Relaxed structures: I-42d CuAlS2(101) on R-3m BaSiF6(11-20)

2 cells of CuAlS2(101) on 2 of BaSiF6(11-20), with [11-1] along [1-102]; the film is strained by −3.5% and −4.1% in the plane and +3.9% along its normal. The learned potential PET-MAD placed the film on the substrate, for up to three pairs of terminations. DFT then relaxed up to 6 Å on each side of the interface, with the rest of the substrate held and the rest of the film rigid, and the same atoms of each slab alone.

The interface (16 Al, 12 Ba, 16 Cu, 72 F, 32 S and 12 Si atoms), relaxed in r2SCAN+rVV10:
160
Lattice="-1.324 6.0493 0 -9.4446 0 0 0 0 56" pbc="T T F"
F -6.036 0.625 7.566
F -1.314 0.625 7.566
F -9.46 5.421 7.57
F -4.737 5.421 7.57
F -7.871 1.524 8.726
F -3.148 1.524 8.726
F -7.617 4.521 8.722
F -2.895 4.521 8.722
Si -8.406 6.047 8.698
Si -3.684 6.047 8.698
Ba -10.104 3.023 8.847
Ba -5.382 3.023 8.847
F -6.029 0.566 9.932
F -1.307 0.566 9.932
F -9.451 5.48 9.938
F -4.729 5.48 9.938
F -8.829 2.49 11.192
F -4.106 2.49 11.192
F -6.663 3.558 11.193
F -1.941 3.558 11.193
Ba -6.045 6.048 12.333
Ba -1.323 6.048 12.333
F -7.042 1.486 12.378
F -2.32 1.486 12.378
Si -7.745 3.024 12.388
Si -3.023 3.024 12.388
F -8.447 4.563 12.377
F -3.724 4.563 12.377
F -8.833 2.489 13.567
F -4.11 2.489 13.567
F -6.658 3.56 13.567
F -1.936 3.56 13.567
F -5.996 0.536 14.758
F -1.274 0.536 14.758
F -9.495 5.514 14.758
F -4.772 5.514 14.758
Si -7.083 0 15.945
Si -2.361 0 15.945
F -7.789 1.543 15.945
F -3.067 1.543 15.945
Ba -5.384 3.025 15.945
Ba -0.662 3.025 15.945
F -7.702 4.506 15.945
F -2.979 4.506 15.945
F -5.996 0.536 17.133
F -1.274 0.536 17.133
F -9.495 5.514 17.133
F -4.772 5.514 17.133
F -8.833 2.489 18.323
F -4.11 2.489 18.323
F -6.658 3.56 18.323
F -1.936 3.56 18.323
Ba -4.722 0 19.511
Ba 0 0 19.511
F -7.039 1.482 19.511
F -2.317 1.482 19.511
Si -7.746 3.025 19.511
Si -3.023 3.025 19.511
F -8.451 4.568 19.511
F -3.729 4.568 19.511
F -8.833 2.489 20.698
F -4.11 2.489 20.698
F -6.658 3.56 20.698
F -1.936 3.56 20.698
F -5.996 0.536 21.889
F -1.274 0.536 21.889
F -9.495 5.514 21.889
F -4.772 5.514 21.889
F -3.084 1.55 23.05
F -7.792 1.57 23.03
Si -7.102 0.029 23.067
Si -2.367 0.022 23.075
Ba -10.102 3.048 23.083
Ba -5.389 3.039 23.095
F -7.718 4.543 23.103
F -2.97 4.537 23.125
F -9.54 5.572 24.23
F -6.02 0.562 24.26
F -1.307 0.599 24.269
F -4.785 5.55 24.265
F -8.777 2.493 25.345
F -3.833 2.737 25.392
F -6.655 3.574 25.412
F -1.706 3.557 26.218
F -8.536 4.635 26.458
Si -7.793 3.098 26.605
Ba -6.103 6.01 26.642
Ba -9.441 0.135 26.677
F -7.042 1.563 26.693
F -2.434 1.366 26.791
Si -3.098 2.936 26.889
F -3.646 4.513 27.084
F -4.417 2.319 27.639
F -8.936 2.587 27.684
F -6.805 3.789 27.745
F -2.337 2.955 28.549
S -1.998 5.652 29.711
S -6.261 2.24 29.944
Al -1.968 3.519 30.244
S -5.321 5.63 30.672
S -9.398 2.813 30.794
Al -5.863 0.57 31.2
Al -9.493 0.728 31.513
Al -5.446 3.564 31.479
S -3.33 2.991 31.987
S -8.899 5.896 32.33
Cu -3.503 0.782 32.583
Cu -8.859 3.679 32.794
S -1.364 0.272 33.313
S -6.683 3.314 33.365
Cu -2.719 4.12 33.883
Cu -6.704 1.13 33.953
S -4.621 0.517 34.596
S -10.105 3.514 34.661
Al -0.653 1.349 35.16
Al -6.011 4.411 35.188
S -8.021 0.78 35.803
S -3.961 3.805 35.803
Al -4.014 1.668 36.438
Al -9.398 4.693 36.438
S -1.938 1.092 36.988
S -7.322 4.116 36.988
Cu -7.418 1.955 37.648
Cu -3.358 4.98 37.648
S -5.314 1.384 38.255
S -1.254 4.409 38.255
Cu -1.309 2.226 38.848
Cu -6.693 5.251 38.848
S -8.668 1.672 39.521
S -4.607 4.696 39.521
Al -4.654 2.543 40.068
Al -10.039 5.568 40.068
S -2.597 1.96 40.697
S -7.982 4.985 40.697
Al -8.034 2.848 41.331
Al -3.974 5.872 41.331
S -5.959 2.272 41.882
S -1.898 5.296 41.882
Cu -6.054 0.11 42.542
Cu -1.994 3.135 42.542
S -9.335 2.564 43.148
S -5.275 5.589 43.148
Cu -9.351 0.372 43.726
Cu -5.291 3.396 43.726
S -3.209 2.842 44.43
S -8.593 5.867 44.43
Al -3.244 0.684 44.946
Al -8.628 3.709 44.946
S -1.197 0.013 45.556
S -6.581 3.038 45.556
Al -6.688 0.921 46.356
Al -2.628 3.945 46.356
S -4.559 0.209 46.716
S -9.943 3.233 46.716
Cu -9.449 1.053 47.11
Cu -5.388 4.078 47.11
Cu -4.035 1.987 47.746
Cu -9.419 5.012 47.746
S -7.64 0.924 48.377
S -3.58 3.948 48.377

The strained slab of I-42d CuAlS2(101) alone (16 Al, 16 Cu and 32 S atoms), relaxed in r2SCAN+rVV10:
64
Lattice="-1.324 6.0493 0 -9.4446 0 0 0 0 32" pbc="T T F"
S -6.047 2.453 6.663
S -1.986 5.478 6.663
S -9.292 2.719 7.659
S -5.232 5.743 7.659
Al -5.848 0.65 7.802
Al -1.787 3.675 7.802
Al -9.474 0.64 8.391
Al -5.413 3.664 8.391
S -3.383 2.97 9.137
S -8.767 5.995 9.137
Cu -3.447 0.745 9.611
Cu -8.831 3.77 9.611
S -1.281 0.312 10.265
S -6.665 3.337 10.265
Cu -6.685 1.159 10.884
Cu -2.625 4.184 10.883
S -4.613 0.529 11.564
S -9.998 3.554 11.564
Al -0.587 1.392 12.106
Al -5.971 4.417 12.106
S -7.969 0.804 12.739
S -3.909 3.829 12.739
Al -3.962 1.692 13.374
Al -9.346 4.716 13.374
S -1.886 1.115 13.924
S -7.27 4.14 13.924
Cu -7.365 1.979 14.584
Cu -3.305 5.003 14.584
S -5.262 1.408 15.19
S -1.202 4.433 15.19
Cu -1.257 2.25 15.783
Cu -6.641 5.275 15.783
S -8.615 1.695 16.457
S -4.555 4.72 16.457
Al -4.602 2.567 17.004
Al -9.986 5.592 17.004
S -2.545 1.984 17.633
S -7.929 5.008 17.633
Al -7.982 2.872 18.267
Al -3.922 5.896 18.267
S -5.906 2.295 18.817
S -1.846 5.32 18.817
Cu -6.002 0.134 19.477
Cu -1.941 3.159 19.477
S -9.283 2.588 20.084
S -5.222 5.613 20.084
Cu -9.299 0.395 20.662
Cu -5.239 3.42 20.662
S -3.157 2.866 21.366
S -8.541 5.891 21.366
Al -3.191 0.708 21.881
Al -8.575 3.732 21.881
S -1.145 0.037 22.491
S -6.529 3.061 22.491
Al -6.636 0.945 23.292
Al -2.575 3.969 23.292
S -4.506 0.232 23.651
S -9.89 3.257 23.651
Cu -9.396 1.077 24.046
Cu -5.336 4.101 24.046
Cu -3.982 2.011 24.682
Cu -9.366 5.036 24.682
S -7.588 0.947 25.313
S -3.527 3.972 25.313

The interface (16 Al, 12 Ba, 16 Cu, 72 F, 32 S and 12 Si atoms), relaxed in r2SCAN+rVV10:
160
Lattice="-1.324 6.0493 0 -9.4446 0 0 0 0 56" pbc="T T F"
F -6.036 0.625 7.52
F -1.314 0.625 7.52
F -9.46 5.421 7.525
F -4.737 5.421 7.525
F -7.871 1.524 8.681
F -3.148 1.524 8.681
F -7.617 4.521 8.677
F -2.895 4.521 8.677
Si -8.406 6.047 8.653
Si -3.684 6.047 8.653
Ba -10.104 3.023 8.801
Ba -5.382 3.023 8.801
F -6.029 0.566 9.887
F -1.307 0.566 9.887
F -9.451 5.48 9.893
F -4.729 5.48 9.893
F -8.829 2.49 11.147
F -4.106 2.49 11.147
F -6.663 3.558 11.148
F -1.941 3.558 11.148
F -7.042 1.486 12.333
F -2.32 1.486 12.333
Si -7.745 3.024 12.343
Si -3.023 3.024 12.343
F -8.447 4.563 12.332
F -3.724 4.563 12.332
Ba -6.045 6.048 12.288
Ba -1.323 6.048 12.288
F -8.833 2.489 13.522
F -4.11 2.489 13.522
F -6.658 3.56 13.522
F -1.936 3.56 13.522
F -5.996 0.536 14.712
F -1.274 0.536 14.712
F -9.495 5.514 14.712
F -4.772 5.514 14.712
Si -7.083 0 15.9
Si -2.361 0 15.9
F -7.789 1.543 15.9
F -3.067 1.543 15.9
Ba -5.384 3.025 15.9
Ba -0.662 3.025 15.9
F -7.702 4.506 15.9
F -2.979 4.506 15.9
F -5.996 0.536 17.087
F -1.274 0.536 17.087
F -9.495 5.514 17.087
F -4.772 5.514 17.087
F -8.833 2.489 18.278
F -4.11 2.489 18.278
F -6.658 3.56 18.278
F -1.936 3.56 18.278
Ba -4.722 0 19.465
Ba 0 0 19.465
F -7.039 1.482 19.465
F -2.317 1.482 19.465
Si -7.746 3.025 19.465
Si -3.023 3.025 19.465
F -8.451 4.568 19.465
F -3.729 4.568 19.465
F -8.833 2.489 20.653
F -4.11 2.489 20.653
F -6.658 3.56 20.653
F -1.936 3.56 20.653
F -5.996 0.536 21.844
F -1.274 0.536 21.844
F -9.495 5.514 21.844
F -4.772 5.514 21.844
F -2.971 4.466 22.939
F -7.689 4.478 22.987
Si -8.39 6.015 23.028
Si -3.66 6.003 23.021
F -7.777 1.505 23.083
F -3.047 1.487 23.091
Ba -10.097 2.991 23.054
Ba -5.377 3.002 23.052
F -1.22 0.447 24.194
F -5.955 0.482 24.209
F -9.449 5.453 24.233
F -4.714 5.451 24.235
F -2.095 3.572 25.285
F -6.816 3.614 25.386
F -4.216 2.506 25.495
F -8.907 2.46 25.598
F -2.293 1.401 26.397
F -6.96 1.51 26.619
Si -2.994 2.96 26.6
Ba -6.03 6.041 26.563
Ba -1.332 5.996 26.583
Si -7.736 3.032 26.703
F -8.54 4.546 26.775
F -3.708 4.515 26.78
F -1.743 3.429 27.574
F -6.589 3.676 27.74
F -3.903 2.332 27.846
F -8.664 2.394 27.965
S -5.964 1.744 29.913
S -1.923 5.024 29.931
Cu -8.031 2.065 30.281
Cu -3.964 5.042 30.44
Cu -2.349 3.136 31.06
Cu -6.465 0.027 31.165
S -9.806 2.117 31.486
S -5.801 4.984 31.502
Al -5.759 2.741 31.886
Al -1.677 5.948 31.94
S -3.678 2.283 32.647
S -9.106 5.351 32.749
Al -3.673 0.126 33.272
Al -9.047 3.192 33.322
S -6.97 2.6 33.818
S -2.921 5.616 33.814
Cu -7.03 0.464 34.538
Cu -3.004 3.445 34.482
S -0.901 2.851 35.114
S -6.262 5.878 35.105
Cu -0.934 0.653 35.7
Cu -6.319 3.678 35.7
S -8.293 0.098 36.373
S -4.233 3.123 36.373
Al -4.28 0.97 36.921
Al -9.664 3.994 36.921
S -2.223 0.387 37.549
S -7.607 3.411 37.549
Al -7.66 1.274 38.184
Al -3.6 4.299 38.184
S -5.584 0.698 38.734
S -1.524 3.723 38.734
Cu -1.619 1.561 39.394
Cu -7.004 4.586 39.394
S -8.96 0.991 40
S -4.9 4.015 40
Cu -4.955 1.833 40.594
Cu -10.339 4.857 40.594
S -2.869 1.278 41.267
S -8.253 4.303 41.267
Al -8.3 2.15 41.814
Al -4.24 5.174 41.814
S -6.243 1.566 42.443
S -2.183 4.591 42.443
Al -2.236 2.454 43.077
Al -7.62 5.479 43.077
S -9.603 1.849 43.617
S -5.543 4.874 43.617
Cu -5.519 2.713 44.293
Cu -1.458 5.738 44.293
S -3.451 2.071 44.918
S -8.835 5.095 44.918
Cu -9.073 2.877 45.571
Cu -5.013 5.901 45.571
S -6.912 2.328 46.03
S -2.852 5.353 46.03
Al -6.838 0.183 46.778
Al -2.778 3.208 46.778
Al -0.382 0.641 47.342
Al -5.766 3.666 47.342
S -0.744 2.77 47.53
S -6.128 5.795 47.53
S -4.121 2.942 48.501
S -9.505 5.967 48.501

The strained slab of I-42d CuAlS2(101) alone (16 Al, 16 Cu and 32 S atoms), relaxed in r2SCAN+rVV10:
64
Lattice="-1.324 6.0493 0 -9.4446 0 0 0 0 32" pbc="T T F"
S -5.998 1.903 6.682
S -1.938 4.928 6.682
Cu -8.014 2.045 7.269
Cu -3.954 5.069 7.269
Cu -6.429 0.114 7.928
Cu -2.369 3.139 7.928
S -9.854 2.045 8.337
S -5.793 5.069 8.337
Al -5.755 2.825 8.705
Al -1.695 5.85 8.704
S -3.701 2.308 9.492
S -9.086 5.332 9.492
Al -3.66 0.155 10.125
Al -9.045 3.18 10.125
S -6.968 2.597 10.627
S -2.907 5.621 10.627
Cu -7.049 0.44 11.31
Cu -2.989 3.465 11.31
S -0.889 2.854 11.925
S -6.273 5.878 11.925
Cu -0.921 0.65 12.511
Cu -6.306 3.675 12.511
S -8.28 0.095 13.184
S -4.22 3.12 13.184
Al -4.267 0.967 13.731
Al -9.651 3.991 13.731
S -2.21 0.383 14.36
S -7.594 3.408 14.36
Al -7.647 1.271 14.994
Al -3.587 4.296 14.994
S -5.571 0.695 15.544
S -1.511 3.72 15.544
Cu -1.606 1.558 16.205
Cu -6.991 4.583 16.205
S -8.947 0.988 16.811
S -4.887 4.012 16.811
Cu -4.942 1.83 17.404
Cu -10.326 4.854 17.404
S -2.856 1.275 18.077
S -8.24 4.3 18.077
Al -8.287 2.146 18.625
Al -4.227 5.171 18.625
S -6.23 1.563 19.253
S -2.17 4.588 19.253
Al -2.223 2.451 19.887
Al -7.607 5.476 19.887
S -9.59 1.846 20.428
S -5.53 4.871 20.428
Cu -5.506 2.71 21.103
Cu -1.445 5.734 21.103
S -3.438 2.068 21.728
S -8.822 5.092 21.728
Cu -9.06 2.873 22.381
Cu -5 5.898 22.381
S -6.899 2.325 22.84
S -2.839 5.35 22.84
Al -6.825 0.18 23.588
Al -2.765 3.205 23.588
Al -0.369 0.638 24.152
Al -5.753 3.663 24.152
S -0.731 2.767 24.341
S -6.115 5.792 24.341
S -4.108 2.939 25.312
S -9.492 5.964 25.312
